Relaxed structures from a DFT study of Ag on Cu's site at the coherent twin boundary on (111) in Cu (Fm-3m)

They can include metastable forms and reference structures, such as a clean host or a free molecule. Learned potentials proposed many of the starting structures, and made any amorphous part.

A guest at one site (AgCu191), relaxed in r2SCAN:
192
Lattice="7.5852 -4.3793 0 0 8.7586 0 0 0 33.0426" pbc="T T T"
Cu 5.057 -2.92 2.049
Cu 7.584 -2.918 2.04
Cu 3.792 -0.731 2.04
Cu 6.316 -0.727 2.044
Cu 2.528 1.46 2.036
Cu 5.058 1.461 2.04
Cu 1.262 3.649 2.04
Cu 3.794 3.649 2.04
Cu 6.326 3.652 2.044
Cu 0 5.839 2.049
Cu 2.528 5.834 2.044
Cu 1.265 8.027 2.04
Cu 6.326 -3.645 4.112
Cu 5.051 -1.458 4.112
Cu 7.574 -1.453 4.096
Cu 1.263 0.729 4.094
Cu 3.794 0.729 4.094
Cu 6.316 0.734 4.112
Cu 2.528 2.921 4.094
Cu 5.068 2.926 4.096
Cu 1.263 5.103 4.112
Cu 3.794 5.103 4.112
Cu 0.006 7.301 4.112
Cu 2.528 7.286 4.096
Cu 2.528 -0.034 6.125
Cu 1.235 2.207 6.125
Cu 3.822 2.207 6.125
Cu 6.31 -2.181 6.173
Cu 0.01 0.006 6.181
Cu 5.047 0.006 6.181
Cu 7.573 0.005 6.173
Cu 6.332 2.198 6.173
Cu 2.528 4.368 6.181
Cu 5.069 4.384 6.173
Cu 1.266 6.556 6.173
Cu 3.791 6.556 6.173
Cu 5.057 -2.92 8.255
Cu 7.529 -2.911 8.255
Cu 3.814 -0.783 8.255
Cu 6.314 -0.726 8.255
Ag 2.528 1.46 8.255
Cu 5.113 1.468 8.255
Cu 1.229 3.694 8.255
Cu 3.828 3.694 8.255
Cu 6.328 3.654 8.255
Cu 0 5.839 8.255
Cu 2.528 5.831 8.255
Cu 1.243 7.976 8.255
Cu 6.31 -2.181 10.337
Cu 0.01 0.006 10.329
Cu 5.047 0.006 10.329
Cu 7.573 0.005 10.337
Cu 6.332 2.198 10.337
Cu 2.528 4.368 10.329
Cu 5.069 4.384 10.337
Cu 1.266 6.556 10.337
Cu 3.791 6.556 10.337
Cu 2.528 -0.034 10.386
Cu 1.235 2.207 10.386
Cu 3.822 2.207 10.386
Cu 6.326 -3.645 12.398
Cu 5.051 -1.458 12.398
Cu 7.574 -1.453 12.414
Cu 1.263 0.729 12.416
Cu 3.794 0.729 12.416
Cu 6.316 0.734 12.398
Cu 2.528 2.921 12.416
Cu 5.068 2.926 12.414
Cu 1.263 5.103 12.398
Cu 3.794 5.103 12.398
Cu 0.006 7.301 12.398
Cu 2.528 7.286 12.414
Cu 5.057 -2.92 14.461
Cu 7.584 -2.918 14.47
Cu 3.792 -0.731 14.47
Cu 6.316 -0.727 14.466
Cu 2.528 1.46 14.474
Cu 5.058 1.461 14.47
Cu 1.262 3.649 14.47
Cu 3.794 3.649 14.47
Cu 6.326 3.652 14.466
Cu 0 5.839 14.461
Cu 2.528 5.834 14.466
Cu 1.265 8.027 14.47
Cu 6.32 -2.189 16.527
Cu 0.001 0.001 16.529
Cu 2.528 -0.001 16.531
Cu 5.056 0.001 16.529
Cu 7.584 0.001 16.527
Cu 1.264 2.19 16.531
Cu 3.793 2.19 16.531
Cu 6.322 2.19 16.527
Cu 2.528 4.378 16.529
Cu 5.058 4.38 16.527
Cu 1.264 6.567 16.527
Cu 3.793 6.567 16.527
Cu 6.321 -3.649 18.589
Cu 5.056 -1.46 18.589
Cu 7.584 -1.459 18.589
Cu 1.264 0.73 18.591
Cu 3.793 0.73 18.591
Cu 6.321 0.73 18.589
Cu 2.528 2.92 18.591
Cu 5.058 2.92 18.589
Cu 1.264 5.109 18.589
Cu 3.793 5.109 18.589
Cu 0 7.299 18.589
Cu 2.528 7.298 18.589
Cu 5.057 -2.92 20.65
Cu 1.264 -0.73 20.651
Cu 3.792 -0.73 20.651
Cu 6.321 -0.73 20.65
Cu 0 1.46 20.651
Cu 2.528 1.46 20.651
Cu 5.057 1.46 20.651
Cu 1.264 3.649 20.651
Cu 3.793 3.649 20.651
Cu 6.321 3.65 20.65
Cu 0 5.839 20.65
Cu 2.528 5.839 20.65
Cu 3.793 -2.19 22.711
Cu 6.321 -2.19 22.711
Cu 0 0 22.711
Cu 2.528 0 22.711
Cu 5.057 0 22.711
Cu 1.264 2.19 22.711
Cu 3.793 2.19 22.711
Cu 6.321 2.19 22.711
Cu 0 4.379 22.711
Cu 2.528 4.379 22.711
Cu 5.057 4.379 22.711
Cu 1.264 6.569 22.711
Cu 6.321 -3.649 24.776
Cu 2.528 -1.46 24.776
Cu 5.057 -1.46 24.776
Cu 1.264 0.73 24.776
Cu 3.793 0.73 24.776
Cu 6.321 0.73 24.776
Cu 0 2.92 24.776
Cu 2.528 2.92 24.776
Cu 5.057 2.92 24.776
Cu 1.264 5.109 24.776
Cu 3.793 5.109 24.776
Cu 0 7.299 24.776
Cu 3.793 -2.19 26.842
Cu 6.321 -2.19 26.842
Cu 0 0 26.842
Cu 2.528 0 26.842
Cu 5.057 0 26.842
Cu 1.264 2.19 26.842
Cu 3.793 2.19 26.842
Cu 6.321 2.19 26.842
Cu 0 4.379 26.842
Cu 2.528 4.379 26.842
Cu 5.057 4.379 26.842
Cu 1.264 6.569 26.842
Cu 5.057 -2.92 28.903
Cu 1.264 -0.73 28.902
Cu 3.792 -0.73 28.902
Cu 6.321 -0.73 28.903
Cu 0 1.46 28.902
Cu 2.528 1.46 28.902
Cu 5.057 1.46 28.902
Cu 1.264 3.649 28.902
Cu 3.793 3.649 28.902
Cu 6.321 3.65 28.903
Cu 0 5.839 28.903
Cu 2.528 5.839 28.903
Cu 6.321 -3.649 30.964
Cu 5.056 -1.46 30.964
Cu 7.584 -1.459 30.964
Cu 1.264 0.73 30.962
Cu 3.793 0.73 30.962
Cu 6.321 0.73 30.964
Cu 2.528 2.92 30.962
Cu 5.058 2.92 30.964
Cu 1.264 5.109 30.964
Cu 3.793 5.109 30.964
Cu 0 7.299 30.964
Cu 2.528 7.298 30.964
Cu 6.32 -2.189 33.026
Cu 0.001 0.001 33.023
Cu 2.528 -0.001 33.022
Cu 5.056 0.001 33.023
Cu 7.584 0.001 33.026
Cu 1.264 2.19 33.022
Cu 3.793 2.19 33.022
Cu 6.322 2.19 33.026
Cu 2.528 4.378 33.023
Cu 5.058 4.38 33.026
Cu 1.264 6.567 33.026
Cu 3.793 6.567 33.026

A guest at one site (AgCu191), relaxed in r2SCAN:
192
Lattice="7.5852 -4.3793 0 0 8.7586 0 0 0 33.0426" pbc="T T T"
Cu 5.046 -2.913 2.032
Cu 1.265 -0.731 2.03
Cu 3.788 -0.726 2.047
Cu 6.32 -0.736 2.047
Cu 0 1.461 2.03
Cu 2.54 1.466 2.032
Cu 5.063 1.461 2.047
Cu 1.266 3.643 2.047
Cu 6.32 3.649 2.03
Cu 3.797 3.654 2.047
Cu 0 5.826 2.032
Cu 2.523 5.841 2.047
Cu 6.291 -3.632 4.061
Cu 2.521 -1.455 4.116
Cu 5.045 -1.454 4.11
Cu 1.295 0.747 4.061
Cu 3.803 0.737 4.11
Cu 6.322 0.717 4.11
Cu 0 2.911 4.116
Cu 2.54 2.925 4.11
Cu 5.064 2.924 4.116
Cu 1.263 5.096 4.11
Cu 3.782 5.117 4.11
Cu 0 7.264 4.061
Cu 3.791 -2.189 6.187
Cu 6.292 -2.142 6.186
Ag 0 0 6.183
Cu 2.584 0.001 6.186
Cu 5.057 0 6.187
Cu 6.294 2.141 6.186
Cu 1.293 2.237 6.186
Cu 3.794 2.19 6.187
Cu 0 4.378 6.187
Cu 2.528 4.379 6.187
Cu 5.001 4.38 6.186
Cu 1.291 6.52 6.186
Cu 5.062 -2.922 8.263
Cu 1.293 -0.746 8.312
Cu 3.802 -0.734 8.269
Cu 6.32 -0.72 8.269
Cu 0 1.493 8.312
Cu 2.523 1.457 8.263
Cu 5.048 1.454 8.269
Cu 3.783 3.645 8.269
Cu 6.292 3.633 8.312
Cu 1.265 3.66 8.269
Cu 0 5.845 8.263
Cu 2.537 5.833 8.269
Cu 3.791 -2.189 10.338
Cu 6.315 -2.186 10.346
Cu 0 0 10.347
Cu 2.535 0.004 10.346
Cu 5.057 0 10.341
Cu 1.271 2.193 10.346
Cu 3.794 2.191 10.338
Cu 6.321 2.182 10.346
Cu 0 4.377 10.338
Cu 2.528 4.379 10.341
Cu 5.051 4.383 10.346
Cu 1.264 6.562 10.346
Cu 6.32 -3.649 12.404
Cu 2.528 -1.459 12.403
Cu 5.055 -1.459 12.403
Cu 1.265 0.73 12.404
Cu 3.794 0.732 12.403
Cu 6.322 0.728 12.403
Cu 0 2.919 12.403
Cu 2.531 2.92 12.403
Cu 5.057 2.92 12.403
Cu 1.263 5.107 12.403
Cu 3.791 5.111 12.403
Cu 0 7.298 12.404
Cu 5.056 -2.919 14.465
Cu 1.264 -0.73 14.465
Cu 3.792 -0.729 14.464
Cu 6.321 -0.731 14.464
Cu 0 1.46 14.465
Cu 2.529 1.46 14.465
Cu 5.057 1.46 14.464
Cu 1.264 3.649 14.464
Cu 3.793 3.65 14.464
Cu 6.321 3.65 14.465
Cu 0 5.839 14.465
Cu 2.528 5.839 14.464
Cu 3.792 -2.19 16.525
Cu 6.321 -2.19 16.526
Cu 0 0 16.526
Cu 2.528 0 16.526
Cu 5.057 0 16.525
Cu 1.264 2.19 16.526
Cu 3.793 2.19 16.525
Cu 6.321 2.19 16.526
Cu 0 4.379 16.525
Cu 2.528 4.379 16.525
Cu 5.057 4.379 16.526
Cu 1.264 6.569 16.526
Cu 6.321 -3.649 18.587
Cu 2.528 -1.46 18.586
Cu 5.057 -1.46 18.586
Cu 1.264 0.73 18.587
Cu 3.793 0.73 18.586
Cu 6.321 0.73 18.586
Cu 0 2.92 18.586
Cu 2.528 2.92 18.586
Cu 5.057 2.919 18.586
Cu 1.264 5.109 18.586
Cu 3.793 5.109 18.586
Cu 0 7.299 18.587
Cu 5.057 -2.919 20.647
Cu 1.264 -0.73 20.647
Cu 3.793 -0.73 20.647
Cu 6.321 -0.73 20.647
Cu 0 1.46 20.647
Cu 2.529 1.46 20.647
Cu 5.057 1.46 20.647
Cu 1.264 3.649 20.647
Cu 3.793 3.65 20.647
Cu 6.321 3.649 20.647
Cu 0 5.839 20.647
Cu 2.528 5.839 20.647
Cu 3.792 -2.19 22.707
Cu 6.321 -2.19 22.707
Cu 0 0 22.707
Cu 2.528 0 22.707
Cu 5.057 0 22.707
Cu 1.264 2.19 22.707
Cu 3.793 2.19 22.707
Cu 6.321 2.19 22.707
Cu 0 4.379 22.707
Cu 2.528 4.379 22.707
Cu 5.057 4.379 22.707
Cu 1.264 6.569 22.707
Cu 6.321 -3.649 24.773
Cu 2.528 -1.46 24.773
Cu 5.057 -1.46 24.773
Cu 1.264 0.73 24.773
Cu 3.793 0.73 24.773
Cu 6.321 0.73 24.773
Cu 0 2.919 24.773
Cu 2.529 2.92 24.773
Cu 5.057 2.92 24.773
Cu 1.264 5.109 24.773
Cu 3.792 5.109 24.773
Cu 0 7.299 24.773
Cu 3.792 -2.189 26.839
Cu 6.321 -2.19 26.839
Cu 0 0 26.838
Cu 2.529 0 26.839
Cu 5.057 0 26.839
Cu 1.264 2.19 26.839
Cu 3.793 2.19 26.839
Cu 6.321 2.189 26.839
Cu 0 4.379 26.839
Cu 2.528 4.379 26.839
Cu 5.057 4.38 26.839
Cu 1.264 6.569 26.839
Cu 5.056 -2.919 28.899
Cu 1.264 -0.73 28.898
Cu 3.792 -0.729 28.9
Cu 6.321 -0.73 28.9
Cu 0 1.46 28.898
Cu 2.529 1.46 28.899
Cu 5.057 1.46 28.9
Cu 1.265 3.649 28.9
Cu 3.793 3.65 28.9
Cu 6.321 3.649 28.898
Cu 0 5.838 28.899
Cu 2.528 5.839 28.9
Cu 6.321 -3.649 30.958
Cu 2.527 -1.459 30.959
Cu 5.056 -1.459 30.961
Cu 1.265 0.73 30.958
Cu 3.794 0.731 30.961
Cu 6.321 0.728 30.961
Cu 0 2.918 30.959
Cu 2.53 2.92 30.961
Cu 5.058 2.92 30.959
Cu 1.264 5.108 30.961
Cu 3.791 5.11 30.961
Cu 0 7.298 30.958
Cu 3.788 -2.187 33.022
Cu 6.319 -2.19 33.019
Cu 0 0 33.015
Cu 2.529 0.002 33.019
Cu 5.057 0 33.027
Cu 1.266 2.19 33.019
Cu 3.797 2.192 33.022
Cu 6.322 2.188 33.019
Cu 0 4.374 33.022
Cu 2.528 4.379 33.027
Cu 5.056 4.381 33.019
Cu 1.263 6.567 33.019

A guest at one site (AgCu191), relaxed in r2SCAN:
192
Lattice="7.5852 -4.3793 0 0 8.7586 0 0 0 33.0426" pbc="T T T"
Cu 5.046 -2.912 2.045
Cu 7.555 -2.902 1.998
Cu 6.31 -0.725 2.045
Cu 2.559 1.477 1.998
Cu 5.067 1.467 2.045
Cu 3.804 3.655 2.045
Cu 0.001 5.827 2.045
Cu 2.527 5.827 2.045
Cu 1.264 7.994 1.998
Cu 3.785 -0.726 2.052
Cu 1.264 3.641 2.052
Cu 6.328 3.654 2.052
Cu 5.057 -1.46 4.123
Cu 7.557 -1.412 4.123
Ag 1.264 0.73 4.122
Cu 3.848 0.73 4.123
Cu 6.321 0.73 4.123
Cu 5.057 2.92 4.123
Cu 7.557 2.871 4.123
Cu 2.556 2.968 4.123
Cu 1.264 5.109 4.123
Cu 3.793 5.109 4.123
Cu 6.265 5.109 4.123
Cu 2.556 7.25 4.123
Cu 3.803 -2.195 6.2
Cu 6.328 -2.194 6.193
Cu 2.559 -0.017 6.245
Cu 5.067 -0.007 6.2
Cu 1.264 2.224 6.245
Cu 3.786 2.186 6.193
Cu 6.31 2.184 6.2
Cu 0.001 4.391 6.2
Cu 2.528 4.391 6.2
Cu 5.047 4.373 6.2
Cu 7.555 4.362 6.245
Cu 1.264 6.577 6.193
Cu 7.584 -2.919 8.281
Cu 3.803 -0.736 8.281
Cu 6.326 -0.731 8.268
Cu 2.53 1.46 8.281
Cu 5.053 1.456 8.268
Cu 7.584 1.465 8.268
Cu 3.788 3.648 8.268
Cu 6.311 3.644 8.281
Cu 1.264 3.661 8.281
Cu 2.53 5.844 8.268
Cu 5.06 5.836 8.268
Cu 1.264 8.027 8.281
Cu 6.319 -2.189 10.339
Cu 2.529 -0.001 10.342
Cu 5.059 0 10.34
Cu 7.584 0.001 10.34
Cu 1.264 2.191 10.342
Cu 3.794 2.191 10.339
Cu 6.32 2.188 10.34
Cu 2.53 4.381 10.34
Cu 5.055 4.38 10.34
Cu 7.584 4.379 10.342
Cu 1.264 6.567 10.339
Cu 3.793 6.567 10.34
Cu 6.32 -3.649 12.4
Cu 2.528 -1.46 12.4
Cu 5.056 -1.459 12.401
Cu 1.264 0.73 12.401
Cu 3.793 0.73 12.4
Cu 6.321 0.73 12.401
Cu -0.001 2.92 12.4
Cu 2.529 2.92 12.4
Cu 5.057 2.92 12.401
Cu 1.264 5.108 12.401
Cu 3.793 5.109 12.401
Cu 0 7.298 12.4
Cu 5.057 -2.919 14.461
Cu 1.264 -0.73 14.461
Cu 3.792 -0.73 14.461
Cu 6.321 -0.73 14.461
Cu 0 1.46 14.461
Cu 2.528 1.46 14.461
Cu 5.057 1.46 14.461
Cu 1.264 3.649 14.461
Cu 3.793 3.649 14.461
Cu 6.321 3.65 14.461
Cu 0 5.839 14.461
Cu 2.528 5.839 14.461
Cu 3.793 -2.19 16.522
Cu 6.321 -2.19 16.522
Cu 0 0 16.522
Cu 2.528 0 16.522
Cu 5.057 0 16.522
Cu 1.264 2.19 16.522
Cu 3.792 2.19 16.522
Cu 6.321 2.19 16.522
Cu 0 4.379 16.522
Cu 2.528 4.379 16.522
Cu 5.057 4.379 16.522
Cu 1.264 6.569 16.522
Cu 6.321 -3.649 18.583
Cu 2.528 -1.46 18.583
Cu 5.057 -1.46 18.583
Cu 1.264 0.73 18.583
Cu 3.793 0.73 18.583
Cu 6.321 0.73 18.583
Cu 0 2.92 18.583
Cu 2.528 2.92 18.583
Cu 5.057 2.919 18.583
Cu 1.264 5.109 18.583
Cu 3.793 5.109 18.583
Cu 0 7.299 18.583
Cu 5.057 -2.92 20.644
Cu 1.264 -0.73 20.644
Cu 3.793 -0.73 20.644
Cu 6.321 -0.73 20.644
Cu 0 1.46 20.644
Cu 2.528 1.46 20.644
Cu 5.057 1.46 20.644
Cu 1.264 3.65 20.644
Cu 3.793 3.65 20.644
Cu 6.321 3.649 20.644
Cu 0 5.839 20.644
Cu 2.528 5.839 20.644
Cu 3.793 -2.19 22.704
Cu 6.321 -2.19 22.704
Cu 0 0 22.704
Cu 2.529 0 22.704
Cu 5.057 0 22.704
Cu 1.264 2.19 22.704
Cu 3.793 2.19 22.704
Cu 6.321 2.19 22.704
Cu 0 4.379 22.704
Cu 2.528 4.379 22.704
Cu 5.057 4.379 22.704
Cu 1.264 6.569 22.704
Cu 6.321 -3.649 24.77
Cu 2.528 -1.46 24.77
Cu 5.057 -1.46 24.77
Cu 1.264 0.73 24.769
Cu 3.793 0.73 24.77
Cu 6.321 0.73 24.77
Cu 0 2.92 24.77
Cu 2.529 2.92 24.77
Cu 5.057 2.92 24.77
Cu 1.264 5.109 24.77
Cu 3.793 5.109 24.77
Cu 0 7.299 24.77
Cu 3.792 -2.19 26.836
Cu 6.32 -2.189 26.836
Cu 0 0 26.834
Cu 2.528 0 26.834
Cu 5.057 0 26.836
Cu 1.264 2.19 26.834
Cu 3.793 2.19 26.836
Cu 6.321 2.19 26.836
Cu 0 4.379 26.836
Cu 2.529 4.379 26.836
Cu 5.057 4.38 26.836
Cu 1.264 6.568 26.836
Cu 5.056 -2.919 28.897
Cu 1.264 -0.73 28.893
Cu 3.792 -0.729 28.895
Cu 6.32 -0.729 28.897
Cu 0 1.46 28.893
Cu 2.529 1.46 28.893
Cu 5.058 1.46 28.897
Cu 1.264 3.648 28.895
Cu 6.322 3.65 28.895
Cu 3.794 3.65 28.897
Cu 0 5.838 28.897
Cu 2.528 5.838 28.897
Cu 6.32 -3.648 30.955
Cu 5.052 -1.457 30.958
Cu 7.583 -1.46 30.955
Cu 1.264 0.73 30.951
Cu 3.793 0.731 30.955
Cu 6.321 0.73 30.963
Cu 2.53 2.919 30.955
Cu 5.061 2.922 30.958
Cu 1.264 5.104 30.958
Cu 3.793 5.109 30.963
Cu 0.001 7.297 30.955
Cu 2.527 7.297 30.955
Cu 6.31 -2.183 33.01
Cu 2.53 -0.001 33.009
Cu 5.052 0.004 33.025
Cu 7.584 -0.006 33.025
Cu 1.264 2.191 33.009
Cu 3.804 2.196 33.01
Cu 6.327 2.191 33.025
Cu 2.53 4.373 33.025
Cu 5.061 4.383 33.025
Cu 7.584 4.379 33.009
Cu 1.264 6.556 33.01
Cu 3.787 6.571 33.025

A guest at one site (AgCu191), relaxed in r2SCAN:
192
Lattice="7.5852 -4.3793 0 0 8.7586 0 0 0 33.0426" pbc="T T T"
Cu 5.057 -2.92 2.059
Cu 7.529 -2.92 2.059
Cu 3.82 -0.778 2.059
Cu 6.321 -0.73 2.059
Ag 2.528 1.46 2.058
Cu 5.112 1.46 2.059
Cu 6.321 3.649 2.059
Cu 1.236 3.698 2.059
Cu 3.82 3.698 2.059
Cu 0 5.839 2.059
Cu 2.528 5.839 2.059
Cu 1.236 7.98 2.059
Cu 2.528 -1.451 4.129
Cu 5.068 -1.465 4.136
Cu 6.331 0.723 4.136
Cu 0.007 2.915 4.129
Cu 5.05 2.915 4.129
Cu 7.574 2.914 4.136
Cu 1.265 5.122 4.136
Cu 3.792 5.122 4.136
Cu 6.311 5.102 4.136
Cu 1.234 0.713 4.183
Cu 3.823 0.713 4.183
Cu 2.528 2.954 4.183
Cu 3.794 -2.184 6.198
Cu 6.325 -2.194 6.198
Cu 2.528 -0.001 6.214
Cu 5.068 -0.006 6.213
Cu 1.263 2.19 6.214
Cu 3.794 2.19 6.214
Cu 6.317 2.186 6.198
Cu 0.006 4.378 6.198
Cu 2.528 4.392 6.213
Cu 5.051 4.378 6.198
Cu 7.574 4.373 6.213
Cu 1.263 6.575 6.198
Cu 5.057 -2.92 8.266
Cu 1.263 -0.73 8.273
Cu 3.794 -0.73 8.273
Cu 6.325 -0.732 8.27
Cu -0.001 1.458 8.273
Cu 2.528 1.46 8.276
Cu 5.057 1.458 8.273
Cu 6.317 3.647 8.27
Cu 1.265 3.651 8.273
Cu 3.792 3.651 8.273
Cu 0 5.839 8.266
Cu 2.528 5.843 8.27
Cu 3.793 -2.19 10.336
Cu 6.32 -2.19 10.336
Cu -0.001 0 10.337
Cu 2.528 -0.001 10.338
Cu 5.058 0 10.337
Cu 1.264 2.19 10.338
Cu 3.793 2.19 10.338
Cu 6.322 2.189 10.336
Cu 0 4.38 10.336
Cu 2.528 4.38 10.337
Cu 5.057 4.38 10.336
Cu 1.264 6.568 10.336
Cu 6.321 -3.649 12.397
Cu 2.528 -1.46 12.397
Cu 5.057 -1.46 12.397
Cu 1.264 0.73 12.397
Cu 3.793 0.73 12.397
Cu 6.321 0.73 12.397
Cu 0 2.92 12.397
Cu 2.528 2.92 12.397
Cu 5.057 2.92 12.397
Cu 1.264 5.109 12.397
Cu 3.793 5.109 12.397
Cu 0 7.299 12.397
Cu 5.057 -2.92 14.458
Cu 1.264 -0.73 14.458
Cu 3.792 -0.73 14.458
Cu 6.321 -0.73 14.458
Cu 0 1.46 14.458
Cu 2.528 1.46 14.458
Cu 5.057 1.46 14.458
Cu 1.264 3.649 14.458
Cu 3.793 3.649 14.458
Cu 6.321 3.65 14.458
Cu 0 5.839 14.458
Cu 2.528 5.839 14.458
Cu 3.793 -2.19 16.519
Cu 6.321 -2.19 16.519
Cu 0 0 16.519
Cu 2.528 0 16.519
Cu 5.057 0 16.519
Cu 1.264 2.19 16.519
Cu 3.793 2.19 16.519
Cu 6.321 2.19 16.519
Cu 0 4.379 16.519
Cu 2.528 4.379 16.519
Cu 5.057 4.379 16.519
Cu 1.264 6.569 16.519
Cu 6.321 -3.649 18.58
Cu 2.528 -1.46 18.58
Cu 5.057 -1.46 18.58
Cu 1.264 0.73 18.58
Cu 3.793 0.73 18.58
Cu 6.321 0.73 18.58
Cu 0 2.92 18.58
Cu 2.528 2.92 18.58
Cu 5.057 2.92 18.58
Cu 1.264 5.109 18.58
Cu 3.793 5.109 18.58
Cu 0 7.299 18.58
Cu 5.057 -2.92 20.641
Cu 1.264 -0.73 20.641
Cu 3.793 -0.73 20.641
Cu 6.321 -0.73 20.641
Cu 0 1.46 20.641
Cu 2.528 1.46 20.641
Cu 5.057 1.46 20.641
Cu 1.264 3.65 20.641
Cu 3.793 3.65 20.641
Cu 6.321 3.649 20.641
Cu 0 5.839 20.641
Cu 2.528 5.839 20.641
Cu 3.793 -2.19 22.701
Cu 6.321 -2.19 22.701
Cu 0 0 22.701
Cu 2.528 0 22.7
Cu 5.057 0 22.701
Cu 1.264 2.19 22.7
Cu 3.793 2.19 22.7
Cu 6.321 2.19 22.701
Cu 0 4.379 22.701
Cu 2.528 4.38 22.701
Cu 5.057 4.379 22.701
Cu 1.264 6.569 22.701
Cu 6.321 -3.649 24.767
Cu 2.528 -1.46 24.767
Cu 5.056 -1.46 24.767
Cu 1.264 0.73 24.765
Cu 3.793 0.73 24.765
Cu 6.321 0.73 24.767
Cu -0.001 2.92 24.767
Cu 2.528 2.92 24.765
Cu 5.057 2.92 24.767
Cu 1.264 5.109 24.767
Cu 3.793 5.109 24.767
Cu 0 7.299 24.767
Cu 6.32 -2.189 26.834
Cu 0.001 0.001 26.832
Cu 2.528 0 26.83
Cu 5.056 0.001 26.832
Cu 7.584 0.001 26.834
Cu 1.264 2.19 26.83
Cu 3.793 2.19 26.83
Cu 6.322 2.19 26.834
Cu 2.528 4.378 26.832
Cu 5.058 4.38 26.834
Cu 1.264 6.568 26.834
Cu 3.793 6.568 26.834
Cu 5.057 -2.92 28.899
Cu 7.584 -2.918 28.891
Cu 3.792 -0.731 28.891
Cu 6.316 -0.727 28.894
Cu 2.528 1.46 28.887
Cu 5.058 1.461 28.891
Cu 1.262 3.649 28.891
Cu 3.794 3.649 28.891
Cu 6.325 3.652 28.894
Cu 0 5.839 28.899
Cu 2.528 5.834 28.894
Cu 1.265 8.027 28.891
Cu 7.574 -1.453 30.946
Cu 1.263 0.729 30.945
Cu 3.794 0.729 30.945
Cu 2.528 2.921 30.945
Cu 5.068 2.926 30.946
Cu 2.528 7.286 30.946
Cu 6.325 -3.645 30.961
Cu 5.051 -1.458 30.961
Cu 6.317 0.734 30.961
Cu 1.263 5.103 30.961
Cu 3.794 5.103 30.961
Cu 0.006 7.301 30.961
Cu 6.311 -2.183 33.024
Cu 0.007 0.004 33.03
Cu 2.528 -0.035 32.977
Cu 5.049 0.004 33.03
Cu 7.574 0.005 33.024
Cu 1.234 2.207 32.977
Cu 3.823 2.207 32.977
Cu 6.331 2.197 33.024
Cu 2.528 4.371 33.03
Cu 5.068 4.385 33.024
Cu 1.265 6.556 33.024
Cu 3.792 6.556 33.024
